Relaxed surfaces of Ba5Sn4O13 (I4/mmm)

Miller indices refer to the conventional cell with roughly a = 4.1 Å, c = 38.1 Å. A slab's termination, or an adsorbate's site, needn't be the most stable one. Unless it was free, the lattice is the bulk crystal's, which may come from another functional.

A (001) slab (5 Ba, 13 O and 4 Sn atoms), relaxed in r2SCAN:
22
Lattice="4.1401 0 0 0 4.1401 0 0 0 32.3273" pbc="T T F"
O 0 0 7.919
Ba 2.07 2.07 8.051
Sn 0 0 9.954
O 2.07 0 9.981
O 0 2.07 9.981
O 0 0 12.035
Ba 2.07 2.07 12.059
Sn 0 0 14.099
O 2.07 0 14.102
O 0 2.07 14.102
O 0 0 16.164
Ba 2.07 2.07 16.164
Sn 0 0 18.229
O 2.07 0 18.225
O 0 2.07 18.225
O 0 0 20.292
Ba 2.07 2.07 20.269
O 2.07 0 22.346
O 0 2.07 22.346
Sn 0 0 22.374
Ba 2.07 2.07 24.276
O 0 0 24.408
